Relaxed structures: AlAs/In0.1875Ga0.8125As on In0.1875Ga0.8125As(001)

Each layer is strained to the substrate's lattice, and an alloy is one quasirandom cell.

A superlattice of the two layers (Al24As48Ga20In4), relaxed in r2SCAN:
96
Lattice="8.1077 0 0 0 8.1077 0 0 0 34.012" pbc="T T T"
Al 0 0 0.657
Al 4.054 0 0.657
Al 0 4.054 0.665
Al 4.054 4.054 0.694
As 2.026 0 2.061
As 6.082 0 2.061
As 2.019 4.054 2.077
As 6.089 4.054 2.077
Al 2.024 2.024 3.472
Al 6.084 2.024 3.472
Al 2.024 6.084 3.472
Al 6.084 6.084 3.472
As 0 2.025 4.876
As 4.054 2.026 4.871
As 0 6.083 4.876
As 4.054 6.082 4.871
Al 0 0 6.277
Al 4.054 0 6.274
Al 0 4.054 6.277
Al 4.054 4.054 6.275
As 2.026 0 7.675
As 6.081 0 7.675
As 2.027 4.054 7.679
As 6.08 4.054 7.679
Al 2.026 2.024 9.078
Al 6.082 2.024 9.078
Al 2.026 6.084 9.078
Al 6.082 6.084 9.078
As 0 2.024 10.483
As 4.054 2.017 10.474
As 0 6.084 10.483
As 4.054 6.091 10.474
Al 0 0 11.893
Al 4.054 0 11.893
Al 0 4.054 11.881
Al 4.054 4.054 11.853
As 2.025 0 13.301
As 6.083 0 13.301
As 2.044 4.054 13.261
As 6.064 4.054 13.261
Al 2.04 2.046 14.682
Al 6.068 2.046 14.682
Al 2.04 6.062 14.682
Al 6.068 6.062 14.682
As 0 2.123 16.041
As 0 5.985 16.041
As 4.054 2.027 16.098
As 4.054 6.08 16.098
Ga 4.054 0 17.511
Ga 0 4.054 17.545
Ga 4.054 4.054 17.507
In 0 0 17.553
As 2.054 4.054 18.939
As 6.054 4.054 18.939
As 2.145 0 19.019
As 5.963 0 19.019
Ga 2.085 2.044 20.375
Ga 6.023 2.044 20.375
Ga 2.085 6.064 20.375
Ga 6.023 6.064 20.375
As 0 2.027 21.659
As 0 6.08 21.659
As 4.054 2.04 21.871
As 4.054 6.068 21.871
In 0 0 23.272
Ga 4.054 0 23.291
In 0 4.054 23.273
Ga 4.054 4.054 23.285
As 2.117 0 24.797
As 5.991 0 24.797
As 2.131 4.054 24.774
As 5.976 4.054 24.774
Ga 2.081 2.042 26.18
Ga 6.027 2.042 26.18
Ga 2.081 6.066 26.18
Ga 6.027 6.066 26.18
As 0 2.114 27.495
As 0 5.993 27.495
As 4.054 2.025 27.654
As 4.054 6.082 27.654
In 0 0 29.009
Ga 0 4.054 28.994
Ga 4.054 0 29.061
Ga 4.054 4.054 29.051
As 2.016 4.054 30.437
As 6.092 4.054 30.437
As 2.106 0 30.527
As 6.001 0 30.527
Ga 2.036 2.047 31.879
Ga 6.072 2.047 31.879
Ga 2.036 6.06 31.879
Ga 6.072 6.06 31.879
As 0 2.031 33.275
As 4.054 2.049 33.298
As 0 6.077 33.275
As 4.054 6.059 33.298
